Relaxed structures from a DFT study of atomic O adsorbed on GaN(0001), with OH on three in four of the top Ga atoms and H2O on the rest

They can include metastable forms and reference structures, such as a clean host or a free molecule. Learned potentials proposed many of the starting structures, and made any amorphous part.

A slab (Ga48H24N48O13), relaxed in r2SCAN+rVV10 with the first 57 atoms held:
133
Lattice="11.0056 0 0 -5.5028 9.5311 0 0 0 29" pbc="T T F"
H 1.828 0.011 5
H -0.904 1.588 5.001
H 1.827 3.166 5.001
H 7.331 3.188 5
H 4.599 4.765 5.001
H 7.33 6.343 5
H 1.828 6.365 5.001
H -0.904 7.942 5.001
H 1.827 9.52 5.001
N 7.339 0.003 6.021
N 4.586 1.588 5.954
N 10.085 1.588 6.021
N 1.836 3.18 6.021
N 7.339 3.174 6.02
N -0.917 4.766 5.954
N 4.582 4.765 6.021
N -3.667 6.357 6.02
N 1.836 6.351 6.021
N -0.921 7.942 6.021
N 4.586 7.942 5.954
N -3.667 9.528 6.02
Ga 3.708 0.068 6.604
Ga 0.917 1.588 6.64
Ga 6.341 1.589 6.604
Ga 3.708 3.109 6.604
Ga -1.795 3.245 6.604
Ga 0.839 4.766 6.604
Ga 6.42 4.765 6.64
Ga -1.795 6.286 6.604
Ga 3.708 6.422 6.604
Ga 0.917 7.942 6.64
Ga 6.342 7.943 6.604
Ga 3.708 9.463 6.603
N 3.668 0 8.56
N 9.171 0 8.56
N 0.917 1.589 8.56
N 6.42 1.589 8.56
N -1.834 3.177 8.56
N 3.668 3.177 8.56
N 0.917 4.766 8.56
N 6.42 4.766 8.56
N -1.834 6.354 8.56
N 3.668 6.354 8.56
N -4.586 7.943 8.56
N 0.917 7.943 8.56
Ga 1.834 0 9.198
Ga 7.337 0 9.198
Ga -0.917 1.589 9.198
Ga 4.586 1.589 9.198
Ga 1.834 3.177 9.198
Ga 7.337 3.177 9.198
Ga -0.917 4.766 9.198
Ga 4.586 4.766 9.198
Ga -3.668 6.354 9.198
Ga 1.834 6.354 9.198
Ga -0.917 7.943 9.198
Ga 4.586 7.943 9.198
N 1.846 0.003 11.127
N 4.59 1.602 11.148
N 10.081 1.588 11.142
N 1.83 3.165 11.135
N 7.332 3.166 11.146
N -0.923 4.774 11.134
N 4.585 4.77 11.14
N -3.659 6.348 11.121
N 1.834 6.351 11.14
N -0.902 7.948 11.149
N 4.588 7.957 11.141
N 1.824 9.518 11.168
Ga -4.566 7.939 11.75
Ga 3.68 0.009 11.79
Ga 9.16 0.009 11.806
Ga 0.912 1.572 11.779
Ga 6.421 1.571 11.809
Ga -1.833 3.188 11.787
Ga 3.661 3.184 11.79
Ga 0.908 4.756 11.764
Ga 6.428 4.769 11.769
Ga -1.832 6.365 11.797
Ga 3.67 6.368 11.768
Ga 0.921 7.924 11.838
N 3.69 0.03 13.721
N 0.907 1.557 13.71
N -1.817 3.209 13.721
N 3.599 3.253 13.75
N 0.891 4.726 13.697
N 6.422 4.829 13.693
N -1.835 6.382 13.733
N 3.688 6.393 13.717
N -4.533 7.947 13.671
N 9.189 0 13.754
N 6.277 1.899 13.753
N 0.931 7.824 13.786
Ga 1.771 3.16 14.313
Ga 4.604 4.796 14.277
Ga 4.678 7.952 14.281
Ga -0.924 1.614 14.379
Ga 4.456 1.643 14.447
Ga 7.391 3.316 14.394
Ga -0.917 4.801 14.384
Ga 1.859 6.231 14.368
Ga -3.653 6.389 14.38
Ga -0.913 7.973 14.414
Ga -3.647 9.528 14.362
Ga 2.048 9.108 14.681
O 6.43 0.981 14.941
O -0.681 1.76 16.191
O 4.027 1.812 16.237
O 1.751 2.913 16.226
O 7.68 3.379 16.212
O 4.719 5.04 16.192
O -0.699 5.062 16.187
O 2.139 5.974 16.183
O 7.022 6.196 16.197
O 4.924 8.082 16.172
O -1.164 8.152 16.214
O -3.853 9.356 16.186
H 2.604 2.365 16.424
H 5.553 5.627 16.356
H 5.777 8.62 16.369
O 2.523 8.68 16.401
H 0.92 2.405 16.451
H 7.481 5.391 16.492
H 3.873 5.459 16.491
H 4.043 8.485 16.502
H -3.108 8.821 16.515
H 9.528 2.126 16.599
H 1.392 5.478 16.556
H -1.063 7.29 16.642
H 2.193 7.796 16.648
H 4.207 0.975 16.688
H 6.982 2.925 16.698
H -1.254 4.472 16.708

A slab (Ga48H24N48O13), relaxed in r2SCAN+rVV10 with the first 57 atoms held:
133
Lattice="11.0056 0 0 -5.5028 9.5311 0 0 0 29" pbc="T T F"
H 1.828 0.011 5
H -0.904 1.588 5.001
H 1.827 3.166 5.001
H 7.331 3.188 5
H 4.599 4.765 5.001
H 7.33 6.343 5
H 1.828 6.365 5.001
H -0.904 7.942 5.001
H 1.827 9.52 5.001
N 7.339 0.003 6.021
N 4.586 1.588 5.954
N 10.085 1.588 6.021
N 1.836 3.18 6.021
N 7.339 3.174 6.02
N -0.917 4.766 5.954
N 4.582 4.765 6.021
N -3.667 6.357 6.02
N 1.836 6.351 6.021
N -0.921 7.942 6.021
N 4.586 7.942 5.954
N -3.667 9.528 6.02
Ga 3.708 0.068 6.604
Ga 0.917 1.588 6.64
Ga 6.341 1.589 6.604
Ga 3.708 3.109 6.604
Ga -1.795 3.245 6.604
Ga 0.839 4.766 6.604
Ga 6.42 4.765 6.64
Ga -1.795 6.286 6.604
Ga 3.708 6.422 6.604
Ga 0.917 7.942 6.64
Ga 6.342 7.943 6.604
Ga 3.708 9.463 6.603
N 3.668 0 8.56
N 9.171 0 8.56
N 0.917 1.589 8.56
N 6.42 1.589 8.56
N -1.834 3.177 8.56
N 3.668 3.177 8.56
N 0.917 4.766 8.56
N 6.42 4.766 8.56
N -1.834 6.354 8.56
N 3.668 6.354 8.56
N -4.586 7.943 8.56
N 0.917 7.943 8.56
Ga 1.834 0 9.198
Ga 7.337 0 9.198
Ga -0.917 1.589 9.198
Ga 4.586 1.589 9.198
Ga 1.834 3.177 9.198
Ga 7.337 3.177 9.198
Ga -0.917 4.766 9.198
Ga 4.586 4.766 9.198
Ga -3.668 6.354 9.198
Ga 1.834 6.354 9.198
Ga -0.917 7.943 9.198
Ga 4.586 7.943 9.198
N -0.91 1.582 11.144
N 4.578 1.597 11.142
N 1.826 3.181 11.135
N 7.342 3.157 11.141
N -0.913 4.757 11.134
N 4.589 4.782 11.133
N 7.333 6.331 11.12
N -0.915 7.939 11.144
N 4.588 7.967 11.145
N -3.662 9.526 11.136
N 1.83 6.37 11.151
N 1.816 9.527 11.169
Ga 3.676 0.001 11.785
Ga 9.144 0.013 11.798
Ga 0.927 1.582 11.782
Ga 6.402 1.589 11.821
Ga -1.826 3.171 11.795
Ga 3.664 3.197 11.76
Ga 6.427 4.743 11.78
Ga 0.915 4.776 11.788
Ga -1.842 6.339 11.767
Ga 3.672 6.38 11.778
Ga -4.571 7.923 11.765
Ga 0.905 7.943 11.841
N 3.687 0.003 13.733
N 9.489 0.006 13.735
N 1.017 1.597 13.724
N -1.811 3.16 13.734
N 3.652 3.254 13.701
N 6.43 4.704 13.708
N 0.922 4.783 13.736
N -1.855 6.296 13.686
N 3.694 6.397 13.716
N -4.486 7.88 13.69
N 6.325 1.617 13.757
N 0.849 7.9 13.799
Ga 1.851 3.221 14.312
Ga 4.613 4.794 14.291
Ga -3.643 9.501 14.3
Ga -0.796 1.672 14.422
Ga 4.498 1.659 14.377
Ga 7.363 3.118 14.398
Ga -0.912 4.761 14.383
Ga 7.354 6.276 14.375
Ga 1.867 6.362 14.402
Ga -1.019 7.876 14.371
Ga 4.726 7.888 14.379
Ga 6.826 0.003 14.693
O 8.611 0.203 14.942
O -0.411 1.871 16.211
O 4.157 1.939 16.162
O 1.903 3.033 16.227
O 7.628 3.232 16.216
O -0.813 5.068 16.19
O 4.62 5.098 16.2
O 7.053 6.113 16.191
O 2.219 6.2 16.197
O -1.371 7.862 16.192
O 5.009 8.073 16.191
O -3.661 9.202 16.212
O 6.171 0.158 16.384
H 2.76 2.505 16.434
H 3.77 5.592 16.422
H 5.445 5.65 16.397
H -2.872 8.609 16.413
H -4.537 8.713 16.401
H 1.061 2.541 16.476
H 7.424 5.256 16.466
H -1.353 6.93 16.483
H 4.298 8.613 16.556
H 0.135 8.916 16.637
H 4.718 1.319 16.659
H 9.785 2.027 16.712
H 6.964 2.752 16.724
H -1.298 4.403 16.69
H 1.493 5.769 16.667

A slab (Ga48H24N48O13), relaxed in r2SCAN+rVV10 with the first 57 atoms held:
133
Lattice="11.0056 0 0 -5.5028 9.5311 0 0 0 29" pbc="T T F"
H 1.828 0.011 5
H -0.904 1.588 5.001
H 1.827 3.166 5.001
H 7.331 3.188 5
H 4.599 4.765 5.001
H 7.33 6.343 5
H 1.828 6.365 5.001
H -0.904 7.942 5.001
H 1.827 9.52 5.001
N 7.339 0.003 6.021
N 4.586 1.588 5.954
N 10.085 1.588 6.021
N 1.836 3.18 6.021
N 7.339 3.174 6.02
N -0.917 4.766 5.954
N 4.582 4.765 6.021
N -3.667 6.357 6.02
N 1.836 6.351 6.021
N -0.921 7.942 6.021
N 4.586 7.942 5.954
N -3.667 9.528 6.02
Ga 3.708 0.068 6.604
Ga 0.917 1.588 6.64
Ga 6.341 1.589 6.604
Ga 3.708 3.109 6.604
Ga -1.795 3.245 6.604
Ga 0.839 4.766 6.604
Ga 6.42 4.765 6.64
Ga -1.795 6.286 6.604
Ga 3.708 6.422 6.604
Ga 0.917 7.942 6.64
Ga 6.342 7.943 6.604
Ga 3.708 9.463 6.603
N 3.668 0 8.56
N 9.171 0 8.56
N 0.917 1.589 8.56
N 6.42 1.589 8.56
N -1.834 3.177 8.56
N 3.668 3.177 8.56
N 0.917 4.766 8.56
N 6.42 4.766 8.56
N -1.834 6.354 8.56
N 3.668 6.354 8.56
N -4.586 7.943 8.56
N 0.917 7.943 8.56
Ga 1.834 0 9.198
Ga 7.337 0 9.198
Ga -0.917 1.589 9.198
Ga 4.586 1.589 9.198
Ga 1.834 3.177 9.198
Ga 7.337 3.177 9.198
Ga -0.917 4.766 9.198
Ga 4.586 4.766 9.198
Ga -3.668 6.354 9.198
Ga 1.834 6.354 9.198
Ga -0.917 7.943 9.198
Ga 4.586 7.943 9.198
N 7.331 -0.001 11.147
N -0.915 1.604 11.134
N 4.588 1.589 11.146
N 1.836 3.169 11.138
N -0.915 4.772 11.139
N 4.59 4.771 11.149
N 7.338 6.337 11.14
N 1.829 6.354 11.14
N -0.909 7.946 11.137
N 4.584 7.955 11.139
N -3.67 9.52 11.13
N 7.332 3.172 11.154
Ga 9.17 0.023 11.777
Ga 0.918 1.573 11.776
Ga 6.415 1.581 11.817
Ga -1.832 3.192 11.797
Ga 3.671 3.175 11.779
Ga 0.915 4.76 11.784
Ga 6.423 4.758 11.809
Ga -1.828 6.361 11.789
Ga 3.663 6.368 11.77
Ga 0.917 7.941 11.807
Ga 6.426 7.928 11.773
Ga -1.837 9.528 11.786
N 9.183 0.045 13.716
N 0.93 1.557 13.704
N -1.833 3.21 13.737
N 3.669 3.189 13.731
N 0.927 4.744 13.727
N -1.83 6.371 13.722
N 3.666 6.389 13.718
N 6.423 7.905 13.711
N -1.848 9.527 13.715
N 6.405 1.567 13.78
N 6.409 4.744 13.779
N 0.923 7.93 13.753
Ga 1.829 3.151 14.298
Ga 4.564 4.783 14.306
Ga 4.593 7.98 14.273
Ga -0.896 1.631 14.375
Ga 4.555 1.577 14.394
Ga 7.349 3.146 14.398
Ga -0.905 4.794 14.401
Ga -3.651 6.331 14.374
Ga 1.83 6.34 14.376
Ga -0.922 7.955 14.387
Ga -3.668 9.502 14.371
Ga 1.854 9.511 14.399
O 4.207 1.651 16.2
O -0.571 1.816 16.175
O 1.871 2.879 16.21
O 7.507 3.153 16.237
O 4.311 4.95 16.197
O -0.632 5.067 16.19
O 2.085 6.147 16.197
O -3.34 6.26 16.221
O 4.705 8.24 16.192
O -0.942 8.28 16.194
O -3.966 9.341 16.193
O 2.195 9.457 16.208
H 2.694 2.324 16.412
H 1.019 2.39 16.433
H 3.427 5.462 16.376
H 5.59 8.748 16.365
H 3.914 8.771 16.467
H 4.274 0.753 16.564
H -1.267 2.342 16.593
H 7.148 2.348 16.633
H -1.484 5.274 16.602
H 5.125 5.359 16.618
H 1.31 5.699 16.576
H -3.336 8.707 16.568
H -0.848 7.463 16.698
H 1.512 8.955 16.671
H 6.997 4.577 16.862
O 6.68 5.518 17.004
